Relaxed point defects in RuB2 (Pmmn)

Each is one defect in a periodic cell, named by the atoms that it adds and removes. Nearby atoms may have rearranged, and its site needn't be the most stable one. Unless it was free, the lattice is the bulk crystal's, which may come from another functional.

Hf in place of one Ru atom (B48HfRu23), relaxed in r2SCAN:
72
Lattice="0 -9.2842 0 0 4.6421 8.0781 -8.6035 -4.6421 0" pbc="T T T"
Hf -7.887 -12.766 0.461
Ru -7.887 -8.124 0.611
Ru -5.053 -8.124 0.612
Ru -2.209 -8.124 0.643
Ru -4.96 -3.482 0.643
Ru -2.116 -3.482 0.612
B -6.44 -11.331 1.535
B -6.445 -9.535 1.463
B -3.593 -9.533 1.477
B -6.445 -6.712 1.463
B -3.593 -6.714 1.477
B -0.729 -6.689 1.535
B -6.44 -4.917 1.535
B -3.576 -4.891 1.477
B -0.725 -4.893 1.463
B -3.576 -2.072 1.477
B -0.725 -2.07 1.463
B -0.729 -0.274 1.535
B -7.887 -11.831 2.518
B -7.887 -4.416 2.518
B -7.887 -9.048 2.552
B -5.012 -9.032 2.581
B -7.887 -7.199 2.552
B -5.012 -7.216 2.581
B -2.161 -7.209 2.585
B -5.008 -4.397 2.585
B -2.157 -4.39 2.581
B -5.008 -2.566 2.585
B -2.157 -2.574 2.581
B -2.161 0.245 2.585
Ru -3.585 -5.803 3.437
Ru -3.585 -1.161 3.437
Ru -6.429 -10.397 3.452
Ru -6.429 -5.85 3.452
Ru -0.741 -5.755 3.452
Ru -0.741 -1.208 3.452
Ru -7.887 -8.124 4.553
Ru -7.887 -3.482 4.648
Ru -5.011 -8.124 4.66
Ru -5.011 -3.482 4.667
Ru -2.159 -3.482 4.66
Ru -2.159 1.161 4.667
B -6.453 -9.535 5.496
B -6.453 -6.712 5.496
B -3.591 -6.712 5.514
B -6.456 -4.892 5.498
B -3.578 -4.893 5.514
B -0.716 -4.893 5.496
B -6.456 -2.071 5.498
B -3.578 -2.07 5.514
B -0.716 -2.07 5.496
B -3.591 -0.251 5.514
B -0.714 -0.25 5.498
B -0.714 2.571 5.498
B -7.887 -9.024 6.473
B -7.887 -7.223 6.473
B -5.028 -7.217 6.628
B -7.887 -4.392 6.606
B -5.015 -4.396 6.614
B -2.141 -4.389 6.628
B -7.887 -2.571 6.606
B -5.015 -2.567 6.614
B -2.141 -2.575 6.628
B -2.155 0.246 6.614
B -5.028 0.254 6.628
B -2.155 2.075 6.614
Ru -6.458 -5.801 7.472
Ru -3.585 -5.803 7.472
Ru -6.458 -1.162 7.472
Ru -3.585 -1.161 7.472
Ru -0.712 -1.159 7.472
Ru -0.712 3.48 7.472
